Relaxed crystal structures

ZrTa2Ni9 (I4/mmm), relaxed in r2SCAN:
{"group": "I4/mmm", "cell": {"a": 3.632, "c": 22.37}, "sites": [["Zr", "2a", 0, 0, 0], ["Ta", "4e", 0, 0, 0.3325], ["Ni", "2b", 0, 0, 0.5], ["Ni", "4e", 0, 0, 0.1684], ["Ni", "4d", 0, 0.5, 0.25], ["Ni", "8g", 0, 0.5, 0.0875]]}

YTa2Ni9 (R-3m), relaxed in r2SCAN:
{"group": "R-3m", "cell": {"a": 4.772, "c": 23.327}, "sites": [["Y", "3a", 0, 0, 0], ["Ta", "6c", 0, 0, 0.1418], ["Ni", "3b", 0, 0, 0.5], ["Ni", "6c", 0, 0, 0.3336], ["Ni", "18h", 0.5026, 0.4974, 0.0869]]}

Zr2Ni9Ir (P-4m2), relaxed in r2SCAN:
{"group": "P-4m2", "cell": {"a": 4.723, "c": 6.689}, "sites": [["Ir", "1a", 0, 0, 0], ["Ni", "1c", 0.5, 0.5, 0.5], ["Zr", "2g", 0, 0.5, 0.2491], ["Ni", "4j", 0.2542, 0, 0.3751], ["Ni", "4k", 0.2476, 0.5, 0.8721]]}

Zr2WNi9 (P-4m2), relaxed in r2SCAN:
{"group": "P-4m2", "cell": {"a": 4.73, "c": 6.739}, "sites": [["W", "1a", 0, 0, 0], ["Ni", "1c", 0.5, 0.5, 0.5], ["Zr", "2g", 0, 0.5, 0.2728], ["Ni", "4j", 0.2505, 0, 0.3687], ["Ni", "4k", 0.2452, 0.5, 0.8798]]}

LaRe2Ni9 (R-3m), relaxed in r2SCAN:
{"group": "R-3m", "cell": {"a": 4.733, "c": 23.621}, "sites": [["La", "3a", 0, 0, 0], ["Re", "6c", 0, 0, 0.1553], ["Ni", "3b", 0, 0, 0.5], ["Ni", "6c", 0, 0, 0.333], ["Ni", "18h", 0.5011, 0.4989, 0.0874]]}

LaRe2Ni9 (R-3m), no spin, relaxed in r2SCAN:
{"group": "R-3m", "cell": {"a": 4.723, "c": 23.584}, "sites": [["La", "3a", 0, 0, 0], ["Re", "6c", 0, 0, 0.1544], ["Ni", "3b", 0, 0, 0.5], ["Ni", "6c", 0, 0, 0.3333], ["Ni", "18h", 0.5012, 0.4988, 0.0876]]}

Ta2Ni9Bi (I4/mmm), relaxed in r2SCAN:
{"group": "I4/mmm", "cell": {"a": 3.655, "c": 22.595}, "sites": [["Bi", "2a", 0, 0, 0], ["Ta", "4e", 0, 0, 0.3306], ["Ni", "2b", 0, 0, 0.5], ["Ni", "4e", 0, 0, 0.1686], ["Ni", "4d", 0, 0.5, 0.25], ["Ni", "8g", 0, 0.5, 0.0909]]}

Zr2Ni9Pt (P-4m2), relaxed in r2SCAN:
{"group": "P-4m2", "cell": {"a": 4.734, "c": 6.689}, "sites": [["Pt", "1a", 0, 0, 0], ["Ni", "1c", 0.5, 0.5, 0.5], ["Zr", "2g", 0, 0.5, 0.2507], ["Ni", "4j", 0.2548, 0, 0.3768], ["Ni", "4k", 0.2499, 0.5, 0.8704]]}
